Relaxed crystal structures

EuPd2AuP (P4/nmm), relaxed in r2SCAN:
{"group": "P4/nmm", "origin": 2, "cell": {"a": 5.878, "c": 5.479}, "sites": [["Eu", "2a", 0.75, 0.25, 0], ["Pd", "4e", 0, 0, 0.5], ["Au", "2c", 0.25, 0.25, 0.158], ["P", "2c", 0.25, 0.25, 0.7209]]}

CaRhPdP2 (I-4m2), relaxed in r2SCAN:
{"group": "I-4m2", "cell": {"a": 4.062, "c": 9.711}, "sites": [["Ca", "2a", 0, 0, 0], ["Pd", "2c", 0, 0.5, 0.25], ["Rh", "2d", 0, 0.5, 0.75], ["P", "4e", 0, 0, 0.3884]]}

YRhPdP2 (I-4m2), relaxed in r2SCAN:
{"group": "I-4m2", "cell": {"a": 4.055, "c": 9.709}, "sites": [["Y", "2a", 0, 0, 0], ["Pd", "2c", 0, 0.5, 0.25], ["Rh", "2d", 0, 0.5, 0.75], ["P", "4e", 0, 0, 0.3869]]}

Rh5Pd3P4 (P-43m), relaxed in r2SCAN:
{"group": "P-43m", "cell": {"a": 5.564}, "sites": [["Rh", "1a", 0, 0, 0], ["Rh", "1b", 0.5, 0.5, 0.5], ["Rh", "3c", 0, 0.5, 0.5], ["Pd", "3d", 0.5, 0, 0], ["P", "4e", 0.2553, 0.2553, 0.2553]]}

TiPdP (P-62m), relaxed in r2SCAN:
{"group": "P-62m", "cell": {"a": 6.334, "c": 3.73}, "sites": [["Ti", "3g", 0.5972, 0, 0.5], ["Pd", "3f", 0.2643, 0, 0], ["P", "2c", "1/3", "2/3", 0], ["P", "1b", 0, 0, 0.5]]}

ZrPdP (P-62m), relaxed in r2SCAN:
{"group": "P-62m", "cell": {"a": 6.533, "c": 3.905}, "sites": [["Zr", "3g", 0.5985, 0, 0.5], ["Pd", "3f", 0.2652, 0, 0], ["P", "2c", "1/3", "2/3", 0], ["P", "1b", 0, 0, 0.5]]}

Ti3Pd3SiP2 (P-62m), relaxed in r2SCAN:
{"group": "P-62m", "cell": {"a": 6.367, "c": 3.694}, "sites": [["Ti", "3g", 0.5857, 0, 0.5], ["Pd", "3f", 0.2598, 0, 0], ["P", "2c", "1/3", "2/3", 0], ["Si", "1b", 0, 0, 0.5]]}

Ti3Pd3Si2P (P-62m), relaxed in r2SCAN:
{"group": "P-62m", "cell": {"a": 6.387, "c": 3.735}, "sites": [["Ti", "3g", 0.5952, 0, 0.5], ["Pd", "3f", 0.2608, 0, 0], ["Si", "2c", "1/3", "2/3", 0], ["P", "1b", 0, 0, 0.5]]}

Ti3Pd3GeP2 (P-62m), relaxed in r2SCAN:
{"group": "P-62m", "cell": {"a": 6.406, "c": 3.73}, "sites": [["Ti", "3g", 0.5847, 0, 0.5], ["Pd", "3f", 0.2673, 0, 0], ["P", "2c", "1/3", "2/3", 0], ["Ge", "1b", 0, 0, 0.5]]}
